Relaxed surfaces of Y4PtS2 (Cmcm)

Miller indices refer to the conventional cell with roughly a = 3.8 Å, b = 12.7 Å, c = 13.7 Å. A slab's termination, or an adsorbate's site, needn't be the most stable one. Unless it was free, the lattice is the bulk crystal's, which may come from another functional.

A (011) slab (4 Pt, 8 S and 16 Y atoms), relaxed in RPBE:
28
Lattice="3.8698 0 0 0 18.8537 0 0 0 25.6966" pbc="T T F"
Y 0 1.469 7.879
S 0 17.655 8.523
Y 0 5.059 9.059
Pt 1.935 2.812 9.334
S 1.935 6.973 9.637
Y 0 15.269 9.852
Y 1.935 18.338 10.393
Y 0 8.408 10.991
S 1.935 10.404 11.205
Y 0 2.532 11.445
Y 0 12.34 11.828
Pt 1.935 14.626 11.828
Y 1.935 5.637 12.313
S 0 18.781 12.306
S 1.935 3.113 13.39
Y 0 16.258 13.384
Pt 0 7.269 13.869
Y 1.935 9.555 13.869
Y 1.935 0.509 14.252
S 0 11.491 14.492
Y 1.935 13.487 14.706
Y 0 3.557 15.304
Y 1.935 6.626 15.845
S 0 14.922 16.059
Pt 0 0.229 16.362
Y 1.935 16.836 16.638
S 1.935 4.24 17.173
Y 1.935 1.572 17.817

A (011) slab with C added as an adsorbate (1 C, 8 Pt, 16 S and 32 Y atoms), relaxed in RPBE with the first 40 atoms held:
57
Lattice="7.7396 0 0 0 18.8537 0 0 0 25.6966" pbc="T T F"
Y 0 1.469 6.629
Y 3.87 1.469 6.629
S 0 17.655 7.273
S 3.87 17.655 7.273
Y 0 5.059 7.809
Y 3.87 5.059 7.809
Pt 1.935 2.812 8.084
Pt 5.805 2.812 8.084
S 1.935 6.973 8.387
S 5.805 6.973 8.387
Y 0 15.269 8.602
Y 3.87 15.269 8.602
Y 1.935 18.338 9.143
Y 5.805 18.338 9.143
Y 0 8.408 9.741
Y 3.87 8.408 9.741
S 1.935 10.404 9.955
S 5.805 10.404 9.955
Y 0 2.532 10.195
Y 3.87 2.532 10.195
Y 0 12.34 10.578
Y 3.87 12.34 10.578
Pt 1.935 14.626 10.578
Pt 5.805 14.626 10.578
Y 1.935 5.637 11.063
Y 5.805 5.637 11.063
S 0 18.781 11.056
S 3.87 18.781 11.056
S 1.935 3.113 12.14
S 5.805 3.113 12.14
Y 0 16.258 12.134
Y 3.87 16.258 12.134
Pt 0 7.269 12.619
Pt 3.87 7.269 12.619
Y 1.935 9.555 12.619
Y 5.805 9.555 12.619
Y 1.935 0.509 13.002
Y 5.805 0.509 13.002
S 0 11.491 13.242
S 3.87 11.491 13.242
Y 1.928 13.487 13.469
Y 5.812 13.487 13.469
Y 3.87 3.73 14.036
Y 0 3.629 14.051
C 0 8.304 14.472
Y 1.835 6.897 14.804
Y 5.904 6.897 14.803
S 0 14.948 14.808
S 3.87 14.941 14.809
Pt 0 0.289 15.114
Pt 3.87 0.256 15.114
Y 1.935 16.866 15.39
Y 5.805 16.866 15.39
S 1.926 4.31 15.91
S 5.813 4.31 15.909
Y 1.944 1.625 16.553
Y 5.796 1.625 16.553

A (011) slab with C added as an adsorbate (1 C, 8 Pt, 16 S and 32 Y atoms), relaxed in RPBE with the first 40 atoms held:
57
Lattice="7.7396 0 0 0 18.8537 0 0 0 25.6966" pbc="T T F"
Y 0 1.469 6.629
Y 3.87 1.469 6.629
S 0 17.655 7.273
S 3.87 17.655 7.273
Y 0 5.059 7.809
Y 3.87 5.059 7.809
Pt 1.935 2.812 8.084
Pt 5.805 2.812 8.084
S 1.935 6.973 8.387
S 5.805 6.973 8.387
Y 0 15.269 8.602
Y 3.87 15.269 8.602
Y 1.935 18.338 9.143
Y 5.805 18.338 9.143
Y 0 8.408 9.741
Y 3.87 8.408 9.741
S 1.935 10.404 9.955
S 5.805 10.404 9.955
Y 0 2.532 10.195
Y 3.87 2.532 10.195
Y 0 12.34 10.578
Y 3.87 12.34 10.578
Pt 1.935 14.626 10.578
Pt 5.805 14.626 10.578
Y 1.935 5.637 11.063
Y 5.805 5.637 11.063
S 0 18.781 11.056
S 3.87 18.781 11.056
S 1.935 3.113 12.14
S 5.805 3.113 12.14
Y 0 16.258 12.134
Y 3.87 16.258 12.134
Pt 0 7.269 12.619
Pt 3.87 7.269 12.619
Y 1.935 9.555 12.619
Y 5.805 9.555 12.619
Y 1.935 0.509 13.002
Y 5.805 0.509 13.002
S 0 11.491 13.242
S 3.87 11.491 13.242
Y 1.955 13.505 13.493
Y 5.785 13.505 13.494
Y 0 3.449 14.147
Y 3.871 3.385 14.21
Y 1.94 6.575 14.596
Y 5.8 6.576 14.597
S 0.001 14.972 14.791
S 3.869 15.007 14.827
Pt -0.001 0.598 14.891
Pt 3.868 0.367 15.188
Y 1.789 16.97 15.652
Y 5.952 16.968 15.651
S 1.933 4.178 15.968
S 5.808 4.18 15.966
C 7.738 18.238 16.708
Y 1.825 1.33 16.787
Y 5.911 1.324 16.786

A (011) slab with C added as an adsorbate (1 C, 8 Pt, 16 S and 32 Y atoms), relaxed in RPBE with the first 40 atoms held:
57
Lattice="7.7396 0 0 0 18.8537 0 0 0 25.6966" pbc="T T F"
Y 0 1.469 6.629
Y 3.87 1.469 6.629
S 0 17.655 7.273
S 3.87 17.655 7.273
Y 0 5.059 7.809
Y 3.87 5.059 7.809
Pt 1.935 2.812 8.084
Pt 5.805 2.812 8.084
S 1.935 6.973 8.387
S 5.805 6.973 8.387
Y 0 15.269 8.602
Y 3.87 15.269 8.602
Y 1.935 18.338 9.143
Y 5.805 18.338 9.143
Y 0 8.408 9.741
Y 3.87 8.408 9.741
S 1.935 10.404 9.955
S 5.805 10.404 9.955
Y 0 2.532 10.195
Y 3.87 2.532 10.195
Y 0 12.34 10.578
Y 3.87 12.34 10.578
Pt 1.935 14.626 10.578
Pt 5.805 14.626 10.578
Y 1.935 5.637 11.063
Y 5.805 5.637 11.063
S 0 18.781 11.056
S 3.87 18.781 11.056
S 1.935 3.113 12.14
S 5.805 3.113 12.14
Y 0 16.258 12.134
Y 3.87 16.258 12.134
Pt 0 7.269 12.619
Pt 3.87 7.269 12.619
Y 1.935 9.555 12.619
Y 5.805 9.555 12.619
Y 1.935 0.509 13.002
Y 5.805 0.509 13.002
S 0 11.491 13.242
S 3.87 11.491 13.242
Y 1.91 13.437 13.445
Y 5.83 13.437 13.445
Y 3.87 3.601 14.048
Y 0 3.701 14.03
Y 1.951 6.707 14.626
Y 5.789 6.707 14.626
C 7.738 1.593 14.766
S 3.87 14.756 14.78
S 0 14.735 14.866
Pt 0 18.385 14.929
Pt 3.87 0.141 15.09
Y 2.009 16.628 15.427
Y 5.731 16.629 15.427
S 1.959 4.318 15.897
S 5.781 4.318 15.897
Y 1.784 1.578 16.319
Y 5.955 1.578 16.319

A (011) slab with O added as an adsorbate (1 O, 8 Pt, 16 S and 32 Y atoms), relaxed in RPBE with the first 40 atoms held:
57
Lattice="7.7396 0 0 0 18.8537 0 0 0 25.6966" pbc="T T F"
Y 0 1.469 6.629
Y 3.87 1.469 6.629
S 0 17.655 7.273
S 3.87 17.655 7.273
Y 0 5.059 7.809
Y 3.87 5.059 7.809
Pt 1.935 2.812 8.084
Pt 5.805 2.812 8.084
S 1.935 6.973 8.387
S 5.805 6.973 8.387
Y 0 15.269 8.602
Y 3.87 15.269 8.602
Y 1.935 18.338 9.143
Y 5.805 18.338 9.143
Y 0 8.408 9.741
Y 3.87 8.408 9.741
S 1.935 10.404 9.955
S 5.805 10.404 9.955
Y 0 2.532 10.195
Y 3.87 2.532 10.195
Y 0 12.34 10.578
Y 3.87 12.34 10.578
Pt 1.935 14.626 10.578
Pt 5.805 14.626 10.578
Y 1.935 5.637 11.063
Y 5.805 5.637 11.063
S 0 18.781 11.056
S 3.87 18.781 11.056
S 1.935 3.113 12.14
S 5.805 3.113 12.14
Y 0 16.258 12.134
Y 3.87 16.258 12.134
Pt 0 7.269 12.619
Pt 3.87 7.269 12.619
Y 1.935 9.555 12.619
Y 5.805 9.555 12.619
Y 1.935 0.509 13.002
Y 5.805 0.509 13.002
S 0 11.491 13.242
S 3.87 11.491 13.242
Y 1.932 13.502 13.476
Y 5.808 13.502 13.476
Y 0 3.467 14.1
Y 3.87 3.402 14.178
Y 1.936 6.61 14.588
Y 5.804 6.61 14.588
S 3.87 14.946 14.812
S 0 14.956 14.814
Pt 0 0.262 14.98
Pt 3.87 0.319 15.135
Y 1.947 16.912 15.348
Y 5.792 16.912 15.348
S 1.932 4.247 15.919
S 5.808 4.247 15.919
Y 1.705 1.617 16.918
Y 6.035 1.616 16.918
O 0 1.708 18.05

A (011) slab (8 Pt, 16 S and 32 Y atoms), relaxed in RPBE with the first 40 atoms held:
56
Lattice="7.7396 0 0 0 18.8537 0 0 0 25.6966" pbc="T T F"
Y 0 1.469 6.629
Y 3.87 1.469 6.629
S 0 17.655 7.273
S 3.87 17.655 7.273
Y 0 5.059 7.809
Y 3.87 5.059 7.809
Pt 1.935 2.812 8.084
Pt 5.805 2.812 8.084
S 1.935 6.973 8.387
S 5.805 6.973 8.387
Y 0 15.269 8.602
Y 3.87 15.269 8.602
Y 1.935 18.338 9.143
Y 5.805 18.338 9.143
Y 0 8.408 9.741
Y 3.87 8.408 9.741
S 1.935 10.404 9.955
S 5.805 10.404 9.955
Y 0 2.532 10.195
Y 3.87 2.532 10.195
Y 0 12.34 10.578
Y 3.87 12.34 10.578
Pt 1.935 14.626 10.578
Pt 5.805 14.626 10.578
Y 1.935 5.637 11.063
Y 5.805 5.637 11.063
S 0 18.781 11.056
S 3.87 18.781 11.056
S 1.935 3.113 12.14
S 5.805 3.113 12.14
Y 0 16.258 12.134
Y 3.87 16.258 12.134
Pt 0 7.269 12.619
Pt 3.87 7.269 12.619
Y 1.935 9.555 12.619
Y 5.805 9.555 12.619
Y 1.935 0.509 13.002
Y 5.805 0.509 13.002
S 0 11.491 13.242
S 3.87 11.491 13.242
Y 1.934 13.491 13.465
Y 5.806 13.491 13.465
Y 0 3.537 14.06
Y 3.87 3.537 14.057
Y 1.934 6.626 14.598
Y 5.805 6.626 14.598
S 0 14.929 14.817
S 3.87 14.928 14.816
Pt 0 0.251 15.115
Pt 3.87 0.25 15.112
Y 1.935 16.845 15.39
Y 5.804 16.845 15.39
S 1.936 4.236 15.92
S 5.804 4.236 15.92
Y 1.937 1.561 16.588
Y 5.803 1.561 16.588

A (011) slab with N added as an adsorbate (1 N, 8 Pt, 16 S and 32 Y atoms), relaxed in RPBE with the first 40 atoms held:
57
Lattice="7.7396 0 0 0 18.8537 0 0 0 25.6966" pbc="T T F"
Y 0 1.469 6.629
Y 3.87 1.469 6.629
S 0 17.655 7.273
S 3.87 17.655 7.273
Y 0 5.059 7.809
Y 3.87 5.059 7.809
Pt 1.935 2.812 8.084
Pt 5.805 2.812 8.084
S 1.935 6.973 8.387
S 5.805 6.973 8.387
Y 0 15.269 8.602
Y 3.87 15.269 8.602
Y 1.935 18.338 9.143
Y 5.805 18.338 9.143
Y 0 8.408 9.741
Y 3.87 8.408 9.741
S 1.935 10.404 9.955
S 5.805 10.404 9.955
Y 0 2.532 10.195
Y 3.87 2.532 10.195
Y 0 12.34 10.578
Y 3.87 12.34 10.578
Pt 1.935 14.626 10.578
Pt 5.805 14.626 10.578
Y 1.935 5.637 11.063
Y 5.805 5.637 11.063
S 0 18.781 11.056
S 3.87 18.781 11.056
S 1.935 3.113 12.14
S 5.805 3.113 12.14
Y 0 16.258 12.134
Y 3.87 16.258 12.134
Pt 0 7.269 12.619
Pt 3.87 7.269 12.619
Y 1.935 9.555 12.619
Y 5.805 9.555 12.619
Y 1.935 0.509 13.002
Y 5.805 0.509 13.002
S 0 11.491 13.242
S 3.87 11.491 13.242
Y 1.935 13.483 13.457
Y 5.804 13.483 13.457
N 0 5.618 13.991
Y 3.87 3.403 14.139
Y 0 3.468 14.266
Y 1.884 6.465 14.715
Y 5.856 6.465 14.715
S 0 14.907 14.807
S 3.87 14.906 14.807
Pt 0 0.212 15.126
Pt 3.87 0.228 15.099
Y 1.935 16.807 15.368
Y 5.805 16.807 15.368
S 2.016 4.047 16.086
S 5.724 4.047 16.086
Y 1.945 1.402 16.691
Y 5.794 1.402 16.691
